Relaxed crystal structures

ZrNbC2 (R-3m), relaxed in PBEsol:
{"group": "R-3m", "cell": {"a": 3.214, "c": 15.816}, "sites": [["Zr", "3a", 0, 0, 0], ["Nb", "3b", 0, 0, 0.5], ["C", "6c", 0, 0, 0.2461]]}

Zr5Ga2C3 (R-3m), relaxed in r2SCAN:
{"group": "R-3m", "cell": {"a": 3.34, "c": 50.445}, "sites": [["Zr", "3a", 0, 0, 0], ["Zr", "6c", 0, 0, 0.1918], ["Zr", "6c", 0, 0, 0.2819], ["Ga", "6c", 0, 0, 0.0967], ["C", "3b", 0, 0, 0.5], ["C", "6c", 0, 0, 0.3614]]}
